Relaxed structures: P6422 TaSi2(10-11) on Pbca ZnAs(100)

3 cells of TaSi2(10-11) on 2 of ZnAs(100), with [01-1-1] along [011]; the film is strained by +0.9% and −2.8% in the plane and +0.7% along its normal. The learned potential PET-MAD placed the film on the substrate, for up to three pairs of terminations. DFT then relaxed up to 6 Å on each side of the interface, with the rest of the substrate held and the rest of the film rigid, and the same atoms of each slab alone.

The strained slab of P6422 TaSi2(10-11) alone (72 Si and 36 Ta atoms), relaxed in r2SCAN+rVV10:
108
Lattice="7.2148 7.5307 0 -7.2148 7.5307 0 0 0 26.88" pbc="T T F"
Si -4.773 5.729 6.637
Si 4.237 5.213 6.71
Si 0.088 5.819 6.703
Si 4.167 7.678 6.802
Si -5.521 7.96 6.799
Si -0.744 8.025 6.828
Si -1.991 2.877 7.415
Si 0.432 10.376 7.422
Si -4.331 10.522 7.427
Si 2.093 5.601 7.759
Ta -0.667 0.721 7.993
Ta -3.114 8.248 7.989
Ta 1.704 8.17 7.975
Si -0.803 13.297 7.973
Si -2.965 5.734 8.056
Ta 0.442 3.638 8.507
Ta -1.947 11.116 8.546
Ta 2.839 11.153 8.477
Si -5.48 9.018 9.13
Si 4.133 8.988 9.082
Ta 4.082 6.438 9.209
Ta -5.548 6.461 9.156
Ta -0.741 6.464 9.19
Si -0.658 8.989 9.169
Si -1.931 4.216 9.582
Si 0.454 11.79 9.58
Si 2.858 4.243 9.657
Si 1.636 9.653 10.241
Si -0.767 2.121 10.256
Si -3.205 7.149 10.313
Si 1.625 7.141 10.291
Si 6.432 7.152 10.315
Si -3.194 9.643 10.271
Si -4.354 5.031 10.918
Si 0.47 5.029 10.922
Si -1.933 12.557 10.945
Si -5.457 7.837 11.422
Si -0.635 7.838 11.449
Si 4.17 7.852 11.437
Ta 1.69 2.857 11.486
Ta -0.703 10.394 11.472
Ta 4.104 10.395 11.463
Ta -1.941 5.708 12.054
Ta 2.873 5.716 12.063
Ta 0.468 13.239 12.066
Ta -0.704 1.031 12.643
Ta -3.109 8.562 12.643
Ta 1.701 8.562 12.643
Si -0.642 3.575 12.688
Si -3.047 11.106 12.688
Si 1.762 11.106 12.688
Si -4.34 6.387 13.181
Si 0.47 6.387 13.181
Si 5.28 6.387 13.181
Si 1.642 1.767 13.838
Si -3.169 4.259 13.811
Si 1.641 4.259 13.811
Si -0.763 9.297 13.838
Si 4.047 9.297 13.838
Si -0.764 11.79 13.811
Si -6.744 7.163 14.463
Si -1.934 7.163 14.463
Si 2.876 7.163 14.463
Si -0.654 2.438 14.94
Si -3.059 9.969 14.94
Si 1.751 9.969 14.94
Ta -0.706 4.977 14.962
Ta 4.104 4.977 14.962
Ta 1.699 12.508 14.962
Ta -4.331 7.829 15.55
Ta 0.479 7.829 15.55
Ta 5.289 7.829 15.55
Ta 1.694 3.144 16.139
Ta -0.711 10.675 16.139
Ta 4.098 10.675 16.139
Si -3.046 5.684 16.204
Si 1.764 5.684 16.204
Si -0.641 13.214 16.204
Si 0.462 0.99 16.663
Si -1.943 8.52 16.663
Si 2.867 8.52 16.663
Si -0.769 3.898 17.289
Si -5.558 6.393 17.286
Si -0.748 6.393 17.286
Si 4.061 6.393 17.286
Si -3.174 11.428 17.289
Si 1.636 11.428 17.289
Si -4.349 9.307 18.02
Si 0.461 9.307 18.02
Si 5.27 9.307 18.02
Ta -3.108 7.102 18.447
Ta 1.701 7.102 18.447
Ta 6.511 7.102 18.447
Si -3.049 4.606 18.805
Si 1.76 4.606 18.805
Si -0.644 12.137 18.805
Ta 0.462 2.445 18.982
Ta -1.943 9.976 18.982
Ta 2.867 9.976 18.982
Ta -0.655 5.27 19.531
Ta 4.154 5.27 19.531
Ta 1.75 12.801 19.531
Si -5.572 7.787 19.635
Si -0.762 7.787 19.635
Si 4.048 7.787 19.635
Si -1.876 3.041 20.186
Si -4.281 10.572 20.186
Si 0.529 10.572 20.186
